Relaxed surfaces of La3O7N (Cmmm)

Miller indices refer to the conventional cell with roughly a = 16.0 Å, b = 22.4 Å, c = 4.0 Å. A slab's termination, or an adsorbate's site, needn't be the most stable one. Unless it was free, the lattice is the bulk crystal's, which may come from another functional.

A (110) slab (12 La, 4 N and 28 O atoms), relaxed in r2SCAN with the first 18 atoms held:
44
Lattice="4.055 0 0 0 13.9317 0 0 0 27.2176" pbc="T T F"
O 0 0.709 11.128
La 2.028 2.029 12.022
La 2.028 9.005 11.976
La 0 5.419 12.066
La 0 12.63 12.24
O 0 10.16 12.483
O 2.028 6.858 12.605
O 0 3.185 12.803
O 2.028 13.483 12.94
O 2.028 9.199 14.278
O 0 5.565 14.414
O 2.028 1.892 14.613
O 0 12.522 14.734
La 0 10.052 14.978
La 0 3.331 15.151
La 2.028 6.721 15.196
La 2.028 13.677 15.241
O 0 8.041 16.089
O 0 3.171 8.052
O 0 7.999 8.199
O 2.028 10.681 8.552
La 2.028 4.08 8.729
O 2.028 12.856 8.669
La 0 0.988 8.898
O 0 6.053 9.169
N 0 7.333 9.205
N 2.028 11.699 9.207
O 2.028 1.867 9.457
O 0 7.867 10.371
O 2.028 11.65 10.493
O 2.028 4.363 10.948
O 2.028 4.387 16.27
O 2.028 11.032 16.725
O 0 0.883 16.847
O 2.028 6.883 17.761
N 0 1.417 18.013
O 0 2.697 18.049
N 2.028 10.982 18.011
La 0 7.762 18.32
La 2.028 4.67 18.489
O 2.028 9.826 18.549
O 2.028 12.001 18.666
O 0 0.751 19.019
O 0 5.58 19.166
